Relaxed structures: monolayer ZrS3 on Fe(110)

The learned potential PET-MAD placed the sheet on the contact. DFT then relaxed the sheet and the contact's outer planes.

The sheet on a slab of the contact (Fe78S24Zr8), relaxed in r2SCAN+rVV10:
110
Lattice="3.6346 5.1548 0 -10.9039 5.1548 0 0 0 30.9568" pbc="T T F"
Fe -0.979 0.991 6.379
Fe -5.452 2.577 6.379
Fe -2.936 2.974 6.379
Fe -0.419 3.37 6.379
Fe 2.097 3.767 6.379
Fe -7.409 4.56 6.379
Fe -4.893 4.957 6.379
Fe -2.377 5.353 6.379
Fe 0.14 5.75 6.379
Fe -9.366 6.543 6.379
Fe -6.85 6.939 6.379
Fe -4.334 7.336 6.379
Fe -6.291 9.318 6.379
Fe 0 0 8.383
Fe -1.957 1.983 8.383
Fe 0.559 2.379 8.383
Fe -6.431 3.569 8.383
Fe -3.914 3.965 8.383
Fe -1.398 4.362 8.383
Fe 1.118 4.758 8.383
Fe -8.388 5.551 8.383
Fe -5.871 5.948 8.383
Fe -3.355 6.344 8.383
Fe -0.839 6.741 8.383
Fe -7.829 7.931 8.383
Fe -5.312 8.327 8.383
Fe -0.979 0.991 10.412
Fe -5.452 2.577 10.412
Fe -2.936 2.974 10.412
Fe -0.419 3.37 10.412
Fe 2.097 3.767 10.412
Fe -7.409 4.56 10.412
Fe -4.893 4.957 10.412
Fe -2.377 5.353 10.412
Fe 0.14 5.75 10.412
Fe -9.366 6.543 10.412
Fe -6.85 6.939 10.412
Fe -4.334 7.336 10.412
Fe -6.291 9.318 10.412
Fe 0 0 12.447
Fe -1.957 1.983 12.447
Fe 0.559 2.379 12.447
Fe -6.431 3.569 12.447
Fe -3.914 3.965 12.447
Fe -1.398 4.362 12.447
Fe 1.118 4.758 12.447
Fe -8.388 5.551 12.447
Fe -5.871 5.948 12.447
Fe -3.355 6.344 12.447
Fe -0.839 6.741 12.447
Fe -7.829 7.931 12.447
Fe -5.312 8.327 12.447
Fe -0.979 0.991 14.473
Fe -5.452 2.577 14.473
Fe -2.936 2.974 14.473
Fe -0.419 3.37 14.473
Fe 2.097 3.767 14.473
Fe -7.409 4.56 14.473
Fe -4.893 4.957 14.473
Fe -2.377 5.353 14.473
Fe 0.14 5.75 14.473
Fe -9.366 6.543 14.473
Fe -6.85 6.939 14.473
Fe -4.334 7.336 14.473
Fe -6.291 9.318 14.473
Fe -6.395 3.543 16.434
Fe -3.96 3.974 16.435
Fe -3.376 6.339 16.428
Fe -1.954 1.946 16.508
Fe 0.499 2.416 16.459
Fe -8.301 5.526 16.455
Fe -5.813 5.908 16.463
Fe -0.887 6.72 16.507
Fe -7.858 7.952 16.534
Fe -1.422 4.319 16.606
Fe 1.123 4.792 16.571
Fe 3.616 5.162 16.559
Fe -5.307 8.338 16.592
S -9.545 6.354 18.083
S 0.533 6.263 18.349
S -2.941 3.739 18.425
S 0.326 3.692 18.416
S -6.6 6.035 18.531
S -6.903 8.85 18.451
S -6.756 3.419 18.657
S -3.042 6.395 18.655
Zr -8.534 4.858 19.929
Zr -4.852 4.85 19.914
Zr 2.283 4.899 19.864
Zr -1.269 5.013 19.984
S -1.253 2.306 20.829
S -4.842 2.352 20.924
S -8.545 7.476 20.877
S -4.924 7.456 20.922
S -6.769 10.053 21.745
S -6.707 4.891 21.807
S -3.073 4.912 21.848
S 0.563 4.891 21.815
Zr 0.555 2.298 22.713
Zr -6.737 7.476 22.742
Zr -3.046 2.317 22.759
Zr -3.085 7.49 22.769
S -1.238 1.267 24.309
S -1.237 3.343 24.308
S 2.346 3.341 24.31
S -4.878 3.361 24.321
S -8.544 6.423 24.295
S -1.244 6.443 24.311
S -4.905 6.458 24.328
S -4.916 8.531 24.304
